Relaxed structures from a DFT study of these cases:
- tetrakis(dimethylamido)hafnium adsorbed on amorphous Si3N4 with 4.3 F and 4.3 NH per nm²
- the reaction Hf(NMe2)4 → Hf(NMe2)3* + NMe2* (opening one of the surface's Si-N bonds; Hf(NMe2)4 = tetrakis(dimethylamido)hafnium) on amorphous Si3N4 with 4.3 F and 4.3 NH per nm²
- the reaction N-H* + Hf(NMe2)4 → N-Hf(NMe2)3* + HNMe2 (Hf(NMe2)4 = tetrakis(dimethylamido)hafnium) on amorphous Si3N4 with 4.3 F and 4.3 NH per nm²
- the reaction F* + Hf(NMe2)4 → NMe2* + HfF(NMe2)3 (Hf(NMe2)4 = tetrakis(dimethylamido)hafnium) on amorphous Si3N4 with 4.3 F and 4.3 NH per nm²

They can include metastable forms and reference structures, such as a clean host or a free molecule. Learned potentials proposed many of the starting structures, and made any amorphous part.

A slab (C6F5H35HfN44Si31), relaxed in r2SCAN+rVV10 with the first 39 atoms held:
122
Lattice="10.7284 0 0 0.5929 10.8538 0 0 0 30" pbc="T T F"
H 2.188 4.547 6
H 5.754 2.33 6.18
H 10.494 4.26 6.169
H 3.997 7.335 6.398
H 6.981 8.052 6.418
H 3.483 2.948 6.589
H 6.258 10.457 6.727
H 5.228 4.858 6.786
Si 1.007 4.578 6.898
H 1.956 8.568 7.009
H 10.335 1.802 7.178
N 3.734 6.919 7.282
Si 5.192 1.868 7.478
N 3.711 2.662 7.536
N 8.811 6.255 7.483
H 2.967 10.382 7.474
N 5.474 0.144 7.553
H 8.732 0.884 7.606
H 11.187 8.916 7.608
N 0.959 6.191 7.706
Si 7.428 7.49 7.714
N 8.138 0.096 7.828
Si 4.791 5.75 7.882
Si 2.231 7.385 7.867
N 10.335 8.554 8.019
N 1.193 3.546 8.276
Si 10.277 6.88 8.401
N 3.258 10.443 8.433
Si 10.619 2.415 8.501
N 6.178 6.616 8.522
Si 6.696 0.455 8.708
N 6.376 2.136 8.84
Si 2.89 3.427 8.774
Si 9.291 9.658 8.783
Si 8.696 4.95 8.914
N 7.897 8.588 8.904
N 9.094 3.269 8.985
N 3.942 4.813 9.137
N 2.371 7.853 9.543
Si 2.269 0.8 9.616
N 0.545 1.143 9.559
Si 3.481 9.263 9.639
Si 7.495 3.032 9.817
N 9.793 5.957 9.793
N 7.268 4.738 9.883
N 3.089 2.27 10.001
N 4.979 8.641 10.037
Si 6.64 8.914 10.04
Si 6.421 6.199 10.213
N 7.101 10.53 10.348
N 9.639 10.522 10.311
Si 3.923 5.098 10.826
N 3.428 10.57 10.809
Si 10.528 0.251 10.884
Si 1.95 7.073 11.107
N 7.066 7.575 11.068
N 5.007 6.294 11.242
N 2.293 5.34 11.273
N 7.784 2.449 11.423
Si 10.013 5.756 11.463
Si 8.425 10.333 11.516
Si 3.657 2.455 11.631
N 4.643 3.804 11.642
Si 4.676 7.944 11.641
N 0.968 9.668 11.58
N 11.092 7.059 11.738
N 10.492 4.111 11.84
N 3.017 7.995 12.15
N 4.742 1.267 12.229
Si 9.42 2.74 12.237
N 10.477 1.351 12.256
Si 1.429 4.243 12.334
Si 4.364 10.705 12.27
Si 10.638 8.574 12.437
N 8.953 8.868 12.381
Si 6.46 1.75 12.489
N 8.697 6.02 12.537
Si 7.922 7.515 12.509
N 2.205 2.707 12.561
H 4.991 4.093 12.55
N 5.264 9.271 12.625
N 7.378 0.389 12.893
Si 2.104 9.357 12.863
Si 1.269 1.397 13.203
N 2.914 10.837 13.315
H 8.706 5.462 13.382
H 5.483 9.115 13.601
F 6.306 2.778 13.696
F 8.981 3.025 13.743
F 1.429 4.939 13.773
F 7.029 7.574 13.836
H 7.938 10.737 13.765
N 0.848 8.758 13.879
F 0.805 1.791 14.666
H 9.319 0.34 15.12
H 2.782 6.629 15.122
H 4.26 7.533 15.467
H 10.216 4.669 15.717
H 8.215 6.17 15.845
C 3.349 7.114 15.925
Hf 0.666 8.374 15.886
C 9.176 0.26 16.199
H 1.045 5.301 16.247
N 10.227 6.732 16.215
H 8.093 0.228 16.41
C 10.698 5.373 16.41
H 8.444 7.848 16.356
C 8.807 6.827 16.5
H 9.567 1.184 16.646
H 3.667 6.33 16.627
N 2.559 8.145 16.573
N 10.439 9.942 16.713
H 4.202 9.336 17.158
H 10.485 5.024 17.432
H 8.585 6.529 17.536
C 3.305 8.86 17.583
H 2.692 9.647 18.027
C 10.291 9.785 18.147
H 3.64 8.193 18.39
H 9.235 9.72 18.449
H 10.779 8.86 18.49
H 10.75 10.616 18.702

A slab (C6F5H35HfN44Si31), relaxed in r2SCAN+rVV10 with the first 39 atoms held:
122
Lattice="10.7284 0 0 0.5929 10.8538 0 0 0 30" pbc="T T F"
H 2.188 4.547 6
H 5.754 2.33 6.18
H 10.494 4.26 6.169
H 3.997 7.335 6.398
H 6.981 8.052 6.418
H 3.483 2.948 6.589
H 6.258 10.457 6.727
H 5.228 4.858 6.786
Si 1.007 4.578 6.898
H 1.956 8.568 7.009
H 10.335 1.802 7.178
N 3.734 6.919 7.282
Si 5.192 1.868 7.478
N 3.711 2.662 7.536
N 8.811 6.255 7.483
H 2.967 10.382 7.474
N 5.474 0.144 7.553
H 8.732 0.884 7.606
H 11.187 8.916 7.608
N 0.959 6.191 7.706
Si 7.428 7.49 7.714
N 8.138 0.096 7.828
Si 4.791 5.75 7.882
Si 2.231 7.385 7.867
N 10.335 8.554 8.019
N 1.193 3.546 8.276
Si 10.277 6.88 8.401
N 3.258 10.443 8.433
Si 10.619 2.415 8.501
N 6.178 6.616 8.522
Si 6.696 0.455 8.708
N 6.376 2.136 8.84
Si 2.89 3.427 8.774
Si 9.291 9.658 8.783
Si 8.696 4.95 8.914
N 7.897 8.588 8.904
N 9.094 3.269 8.985
N 3.942 4.813 9.137
N 2.371 7.853 9.543
Si 2.268 0.801 9.615
N 0.545 1.143 9.56
Si 3.479 9.264 9.64
Si 7.496 3.033 9.816
N 9.796 5.955 9.791
N 7.268 4.739 9.883
N 3.09 2.269 10
N 4.978 8.643 10.036
Si 6.639 8.916 10.038
Si 6.42 6.2 10.214
N 7.101 10.531 10.347
N 9.639 10.522 10.311
Si 3.922 5.098 10.826
N 3.427 10.571 10.809
Si 10.529 0.248 10.884
Si 1.949 7.075 11.11
N 7.061 7.579 11.07
N 5.007 6.293 11.241
N 2.293 5.34 11.278
N 7.784 2.449 11.423
Si 10.016 5.756 11.46
Si 8.425 10.334 11.515
Si 3.657 2.453 11.63
N 4.642 3.803 11.643
Si 4.677 7.944 11.64
N 0.968 9.665 11.579
N 11.09 7.06 11.741
N 10.494 4.111 11.842
N 3.019 7.996 12.149
N 4.741 1.266 12.23
Si 9.422 2.739 12.236
N 10.477 1.35 12.255
Si 1.432 4.24 12.338
Si 4.363 10.703 12.27
Si 10.638 8.577 12.448
N 8.951 8.869 12.382
Si 6.459 1.751 12.487
N 8.697 6.02 12.525
Si 7.922 7.515 12.509
N 2.205 2.702 12.559
H 4.984 4.093 12.553
N 5.266 9.27 12.626
N 7.38 0.393 12.893
Si 2.099 9.352 12.867
Si 1.268 1.394 13.2
H 8.664 5.43 13.346
N 2.913 10.833 13.319
H 5.475 9.111 13.605
F 6.306 2.78 13.694
F 8.983 3.031 13.741
F 1.436 4.921 13.785
F 7.035 7.562 13.841
H 7.913 10.725 13.753
N 0.847 8.759 13.888
F 0.809 1.794 14.664
H 8.914 5.513 15.412
H 10.682 5.617 15.384
H 9.309 10.195 15.47
H 9.452 0.941 15.635
H 4.15 7.958 15.583
Hf 0.597 8.439 15.925
H 3.191 9.428 15.861
C 9.795 5.846 15.982
C 9.206 0.023 16.183
N 9.718 7.26 16.301
C 3.486 8.465 16.303
H 7.608 7.34 16.41
H 3.305 5.793 16.513
N 2.322 7.659 16.619
N 10.973 10.24 16.754
H 9.83 5.223 16.888
H 8.459 0.268 16.953
C 8.496 7.577 17.013
H 0.685 1.174 17.194
C 2.67 6.38 17.192
H 4.081 8.696 17.198
H 8.464 8.636 17.271
H 1.77 5.796 17.396
C 0.36 0.243 17.677
H 8.42 7.003 17.948
H 3.217 6.498 18.138
H 1.835 10.583 18.065
H 10.457 0.516 18.535

A slab (C2F4H24N42Si31), relaxed in r2SCAN+rVV10 with the first 39 atoms held:
103
Lattice="10.7284 0 0 0.5929 10.8538 0 0 0 30" pbc="T T F"
H 2.188 4.547 6
H 5.754 2.33 6.18
H 10.494 4.261 6.169
H 3.997 7.335 6.398
H 6.981 8.052 6.417
H 3.483 2.948 6.589
H 6.258 10.457 6.727
H 5.228 4.859 6.786
Si 1.007 4.577 6.898
H 1.956 8.568 7.009
H 10.335 1.802 7.178
N 3.734 6.919 7.282
Si 5.192 1.868 7.478
N 3.711 2.662 7.536
N 8.811 6.255 7.483
H 2.967 10.382 7.474
N 5.474 0.144 7.553
H 8.732 0.884 7.606
H 11.187 8.916 7.608
N 0.959 6.191 7.706
Si 7.428 7.49 7.714
N 8.138 0.096 7.828
Si 4.791 5.75 7.882
Si 2.231 7.385 7.867
N 10.335 8.554 8.019
N 1.193 3.546 8.275
Si 10.277 6.88 8.401
N 3.258 10.443 8.433
Si 10.619 2.415 8.501
N 6.178 6.616 8.522
Si 6.697 0.455 8.707
N 6.376 2.136 8.839
Si 2.889 3.427 8.774
Si 9.291 9.658 8.783
Si 8.696 4.95 8.914
N 7.897 8.588 8.904
N 9.094 3.269 8.985
N 3.942 4.813 9.137
N 2.371 7.853 9.543
Si 2.266 0.796 9.616
N 0.543 1.141 9.562
Si 3.485 9.26 9.638
Si 7.493 3.039 9.815
N 9.795 5.962 9.785
N 7.269 4.747 9.88
N 3.083 2.269 10
N 4.983 8.631 9.999
Si 6.635 8.923 10.037
Si 6.422 6.21 10.222
N 9.648 10.51 10.307
N 7.106 10.535 10.354
Si 3.927 5.09 10.824
N 3.422 10.565 10.81
Si 10.526 0.254 10.889
Si 1.977 7.074 11.111
N 7.002 7.616 11.139
N 5.004 6.285 11.231
N 2.305 5.339 11.287
N 7.78 2.465 11.421
Si 10.018 5.755 11.447
Si 8.435 10.302 11.511
Si 3.647 2.454 11.629
N 4.646 3.794 11.642
Si 4.738 7.951 11.635
N 0.967 9.681 11.618
N 0.385 7.043 11.744
N 10.498 4.114 11.828
N 3.052 8.012 12.132
N 4.737 1.267 12.217
Si 9.418 2.758 12.221
N 10.458 1.358 12.253
Si 1.429 4.249 12.344
Si 4.351 10.713 12.281
Si 10.656 8.558 12.425
N 8.985 8.849 12.356
Si 6.449 1.739 12.463
N 8.675 5.996 12.479
N 2.198 2.711 12.565
H 4.974 4.079 12.558
Si 7.927 7.519 12.585
N 5.2 9.28 12.665
N 7.284 0.315 12.872
Si 2.139 9.361 12.859
Si 1.252 1.405 13.207
H 6.062 9.358 13.182
N 2.31 0.006 13.313
H 8.703 5.437 13.323
F 6.328 2.741 13.697
F 8.973 3.031 13.728
H 6.026 5.876 13.705
H 7.736 0.187 13.765
F 1.398 4.937 13.787
N 0.869 8.771 13.875
N 7.146 7.613 14.096
C 6.15 6.627 14.487
H 0.988 8.056 14.579
F 0.771 1.797 14.662
H 5.172 7.094 14.666
H 8.314 9.163 14.887
C 7.449 8.558 15.154
H 6.452 6.109 15.404
H 6.599 9.223 15.366
H 7.688 8.025 16.081

A molecule (C6FH18HfN3), relaxed in r2SCAN+rVV10:
29
C6FH18HfN3
F -0.24 0.316 -2.682
Hf -0.07 0.09 -0.768
C 2.748 -0.522 0.578
N 1.847 0.313 -0.183
C 2.491 1.514 -0.683
H 3.616 -0.835 -0.022
H 3.137 0.005 1.46
H 2.231 -1.419 0.923
H 2.859 2.149 0.136
H 1.787 2.12 -1.268
H 3.342 1.283 -1.338
C -1.643 -2.21 0.775
N -0.683 -1.746 -0.199
C -0.102 -2.831 -0.969
H -2.065 -1.365 1.321
H -1.179 -2.887 1.506
H -2.468 -2.761 0.301
H 0.61 -2.447 -1.711
H 0.448 -3.535 -0.329
H -0.865 -3.401 -1.517
C -2.56 1.535 -0.233
N -1.183 1.451 0.218
C -0.872 2.431 1.233
H -2.762 0.79 -1.013
H -3.268 1.345 0.586
H -2.796 2.521 -0.658
H -1.495 2.294 2.128
H 0.173 2.344 1.535
H -1.042 3.456 0.874

A slab (C2F4H24N42Si31), relaxed in r2SCAN+rVV10 with the first 39 atoms held:
103
Lattice="10.7284 0 0 0.5929 10.8538 0 0 0 30" pbc="T T F"
H 2.188 4.547 6
H 5.754 2.33 6.18
H 10.494 4.26 6.169
H 3.997 7.335 6.398
H 6.981 8.052 6.418
H 3.483 2.948 6.589
H 6.258 10.457 6.727
H 5.228 4.858 6.786
Si 1.007 4.578 6.898
H 1.956 8.568 7.009
H 10.335 1.802 7.178
N 3.734 6.919 7.282
Si 5.192 1.868 7.478
N 3.711 2.662 7.536
N 8.811 6.255 7.483
H 2.967 10.382 7.474
N 5.474 0.144 7.553
H 8.732 0.884 7.606
H 11.187 8.916 7.608
N 0.959 6.191 7.706
Si 7.428 7.49 7.714
N 8.138 0.096 7.828
Si 4.791 5.75 7.882
Si 2.231 7.385 7.867
N 10.335 8.554 8.019
N 1.193 3.546 8.275
Si 10.277 6.88 8.401
N 3.258 10.443 8.433
Si 10.619 2.415 8.501
N 6.178 6.616 8.522
Si 6.696 0.455 8.708
N 6.376 2.136 8.839
Si 2.89 3.427 8.774
Si 9.291 9.658 8.783
Si 8.696 4.95 8.914
N 7.897 8.588 8.904
N 9.094 3.269 8.985
N 3.942 4.813 9.137
N 2.371 7.853 9.543
Si 2.266 0.796 9.616
N 0.542 1.142 9.562
Si 3.484 9.261 9.638
Si 7.492 3.039 9.815
N 9.795 5.962 9.785
N 7.269 4.747 9.879
N 3.083 2.269 10
N 4.983 8.632 9.998
Si 6.634 8.924 10.035
Si 6.422 6.211 10.222
N 9.648 10.51 10.306
N 7.106 10.535 10.354
Si 3.927 5.089 10.824
N 3.42 10.566 10.809
Si 10.526 0.254 10.889
Si 1.978 7.075 11.111
N 6.997 7.619 11.141
N 5.004 6.285 11.231
N 2.306 5.339 11.288
N 7.779 2.464 11.421
Si 10.018 5.755 11.446
Si 8.436 10.301 11.509
Si 3.646 2.453 11.629
N 4.646 3.793 11.642
Si 4.743 7.952 11.636
N 0.967 9.681 11.619
N 0.386 7.043 11.744
N 10.498 4.114 11.828
N 3.055 8.014 12.131
N 4.735 1.266 12.216
Si 9.417 2.758 12.221
N 10.457 1.358 12.253
Si 1.429 4.249 12.345
Si 4.348 10.712 12.281
Si 10.657 8.556 12.425
N 8.986 8.848 12.354
Si 6.447 1.737 12.462
N 8.673 5.995 12.476
N 2.198 2.711 12.565
H 4.973 4.079 12.559
Si 7.927 7.518 12.586
N 5.198 9.281 12.671
N 7.281 0.311 12.872
Si 2.138 9.361 12.859
H 6.083 9.384 13.145
Si 1.251 1.405 13.207
N 2.308 0.006 13.313
H 8.702 5.438 13.321
F 6.327 2.735 13.698
F 8.972 3.032 13.728
H 6.036 5.873 13.718
H 7.736 0.188 13.763
F 1.398 4.936 13.787
N 0.869 8.771 13.875
N 7.154 7.613 14.1
C 6.155 6.632 14.494
H 0.987 8.057 14.58
F 0.771 1.797 14.662
H 5.176 7.1 14.664
H 8.325 9.162 14.888
C 7.447 8.573 15.147
H 6.602 9.252 15.334
H 6.453 6.122 15.418
H 7.661 8.051 16.086

A slab (C8F5H42HfN45Si31), relaxed in r2SCAN+rVV10 with the first 39 atoms held:
132
Lattice="10.7284 0 0 0.5929 10.8538 0 0 0 30" pbc="T T F"
H 2.188 4.547 6
H 5.754 2.33 6.18
H 10.494 4.26 6.169
H 3.997 7.335 6.398
H 6.981 8.052 6.418
H 3.483 2.948 6.589
H 6.258 10.457 6.727
H 5.228 4.858 6.786
Si 1.007 4.578 6.898
H 1.956 8.568 7.009
H 10.335 1.802 7.178
N 3.734 6.919 7.282
Si 5.192 1.868 7.478
N 3.711 2.662 7.536
N 8.811 6.255 7.483
H 2.967 10.382 7.474
N 5.474 0.144 7.553
H 8.732 0.884 7.606
H 11.187 8.916 7.608
N 0.959 6.191 7.706
Si 7.428 7.49 7.714
N 8.138 0.096 7.828
Si 4.791 5.75 7.882
Si 2.231 7.385 7.867
N 10.335 8.554 8.019
N 1.193 3.546 8.276
Si 10.277 6.88 8.401
N 3.258 10.443 8.433
Si 10.619 2.415 8.501
N 6.178 6.616 8.522
Si 6.696 0.455 8.708
N 6.376 2.136 8.84
Si 2.89 3.427 8.774
Si 9.291 9.658 8.783
Si 8.696 4.95 8.914
N 7.897 8.588 8.904
N 9.094 3.269 8.985
N 3.942 4.813 9.137
N 2.371 7.853 9.543
Si 2.25 0.8 9.613
N 0.531 1.135 9.585
Si 3.472 9.27 9.645
Si 7.491 3.037 9.815
N 9.787 5.965 9.786
N 7.272 4.747 9.888
N 3.075 2.272 10
N 4.971 8.636 10.002
Si 6.624 8.929 10.02
Si 6.415 6.207 10.214
N 9.7 10.445 10.333
N 7.127 10.534 10.342
Si 3.923 5.096 10.826
N 3.383 10.57 10.807
Si 10.569 0.21 10.963
Si 1.973 7.098 11.109
N 7.013 7.615 11.101
N 5.01 6.288 11.237
N 2.298 5.352 11.279
N 7.767 2.45 11.418
Si 10.02 5.765 11.447
Si 8.448 10.294 11.506
Si 3.636 2.46 11.628
N 4.641 3.798 11.642
Si 4.707 7.951 11.639
N 11.103 7.066 11.711
N 10.485 4.124 11.819
N 0.999 9.718 11.869
N 4.706 1.256 12.209
Si 9.402 2.765 12.216
N 3.041 7.989 12.152
N 10.447 1.386 12.266
Si 1.418 4.26 12.322
Si 4.281 10.715 12.281
Si 10.651 8.557 12.442
N 8.966 8.844 12.382
Si 6.421 1.719 12.453
N 8.709 6.026 12.524
Si 7.927 7.511 12.514
N 2.189 2.734 12.564
H 4.977 4.087 12.554
N 5.177 9.29 12.651
N 7.264 0.301 12.854
H 6.084 9.465 13.057
Si 1.241 1.424 13.203
Si 2.251 9.21 13.247
N 2.278 0.045 13.335
H 8.594 5.373 13.287
F 6.309 2.713 13.695
F 8.951 3.079 13.718
H 7.587 0.068 13.781
F 1.371 4.976 13.763
F 7.044 7.577 13.846
N 0.755 8.471 13.982
H 0.889 7.479 14.212
H 4.565 7.288 14.546
H 10.112 10.578 14.529
H 2.905 6.668 14.59
F 0.774 1.832 14.67
C 3.594 7.38 15.046
N 3.089 8.766 14.96
H 5.024 9.66 14.997
H 9.692 5.73 15.477
H 8.651 10.415 15.543
C 9.709 10.743 15.528
C 4.104 9.64 15.584
H 9.123 0.973 15.709
H 3.728 10.657 15.675
H 9.293 7.408 15.914
H 3.75 7.102 16.098
H 1.034 4.753 16.195
C 9.802 6.502 16.254
Hf 1.219 8.641 16.308
N 0.48 6.764 16.519
N 10.469 10.028 16.523
H 4.339 9.258 16.579
C 1.158 5.551 16.937
H 2.23 5.718 17.063
H 9.28 6.139 17.15
H 1.537 0.255 17.661
C 9.957 10.344 17.849
H 0.764 5.182 17.895
H 8.891 10.084 17.93
N 2.217 9.038 18.045
H 9.454 0.565 18.066
C 2.544 10.408 18.392
H 3.631 10.574 18.437
H 10.498 9.792 18.618
H 2.45 7.092 18.804
C 2.742 8.118 19.03
H 3.842 8.157 19.083
H 2.133 10.676 19.377
H 2.367 8.355 20.037
